Relaxed point defects in W3Mo (Fm-3m)

Each is one defect in a periodic cell, named by the atoms that it adds and removes. Nearby atoms may have rearranged, and its site needn't be the most stable one. Unless it was free, the lattice is the bulk crystal's, which may come from another functional.

One interstitial H atom (HMo8W24), relaxed in r2SCAN with the lattice free:
33
Lattice="-6.3435 0.0012 6.3404 0 6.3424 6.3416 0 6.3401 -6.3393" pbc="T T T"
Mo -0.008 6.354 -3.174
W -1.531 4.736 -1.589
H -3.182 5.546 -1.586
W -1.59 7.946 -1.588
W -0.012 0.013 -0.001
Mo -0.002 3.178 0.003
W -0.008 6.354 0
Mo -0.018 9.519 0.004
Mo -3.182 6.383 0.052
W -1.592 1.602 1.573
W -4.769 4.767 1.584
W -1.594 4.767 1.584
W -4.772 7.943 1.589
W -1.591 7.943 1.589
W -1.594 11.107 1.582
Mo -3.182 3.188 3.167
W -0.019 3.177 3.164
W -3.182 6.356 3.172
Mo -0.012 6.355 3.166
Mo -3.182 9.517 3.163
W -0.002 9.518 3.165
W -4.774 1.606 4.752
W -4.762 4.766 4.751
W -1.602 4.766 4.751
W -4.768 7.934 4.752
W -1.596 7.934 4.752
W -4.833 11.078 4.753
W -3.182 3.188 6.338
Mo -3.182 6.356 6.335
W -3.182 9.52 6.343
W -4.769 4.767 7.921
W -4.771 7.945 7.915
W -3.182 6.38 9.461
